Relaxed point defects in Al4C2SeS (I-4)

Each is one defect in a periodic cell, named by the atoms that it adds and removes. Nearby atoms may have rearranged, and its site needn't be the most stable one. Unless it was free, the lattice is the bulk crystal's, which may come from another functional.

Cr in place of one Al atom (Al31C16CrS8Se8, charge +2, atomic moments summing to 1 μB), loosely relaxed in r2SCAN:
64
Lattice="-10.1978 0 0 0 -10.1978 0 -5.0989 -5.0989 9.7406" pbc="T T T"
Se -7.693 -7.675 0.025
Se -7.657 -2.547 0.01
Se -2.518 -2.521 0.007
C -10.128 -10.075 0.068
Al -4.264 -8.948 1.231
Al -0.912 -6.349 1.171
Al -9.347 -3.851 1.237
Al -4.233 -3.852 1.236
Al -5.939 -1.267 1.21
Cr -9.269 -8.973 1.264
Al -5.945 -6.333 1.261
Al -0.892 -1.228 1.324
C -10.137 -7.754 2.342
S -7.678 -10.175 2.414
S -2.563 -10.192 2.429
C -5.094 -7.648 2.431
S -7.656 -5.11 2.421
S -2.528 -5.124 2.427
C -5.103 -2.555 2.428
C -10.196 -2.55 2.436
Al -8.912 -11.9 3.645
Al -3.812 -11.901 3.637
Al -11.533 -8.591 3.638
Al -6.371 -8.492 3.645
Al -8.828 -6.779 3.626
Al -3.793 -6.787 3.623
Al -11.504 -3.418 3.623
Al -6.397 -3.411 3.63
Se -10.191 -5.133 4.831
Se -10.191 -10.195 4.874
Se -5.105 -10.202 4.867
C -12.732 -7.655 4.854
C -7.63 -7.654 4.877
Se -5.094 -5.104 4.86
C -2.548 -2.555 4.859
C -7.645 -2.547 4.867
Al -11.894 -11.51 6.106
Al -6.796 -11.49 6.107
Al -8.505 -8.886 6.12
Al -3.406 -8.903 6.108
Al -11.864 -6.412 6.101
Al -6.767 -6.394 6.111
Al -8.505 -3.804 6.098
Al -3.406 -3.806 6.088
S -10.212 -12.755 7.301
S -5.092 -12.752 7.302
C -12.747 -10.207 7.304
C -7.649 -10.193 7.307
S -10.19 -7.647 7.311
S -5.083 -7.617 7.331
C -12.729 -5.094 7.286
C -7.635 -5.098 7.309
Al -11.424 -14.452 8.479
Al -6.371 -14.356 8.467
Al -14.067 -11.051 8.484
Al -8.962 -11.051 8.481
Al -11.45 -9.335 8.491
Al -6.356 -9.331 8.502
Al -13.987 -5.975 8.477
Al -8.94 -5.962 8.499
Se -7.671 -12.751 9.735
C -10.204 -10.199 9.733
C -5.099 -10.2 9.738
C -10.193 -5.102 9.732
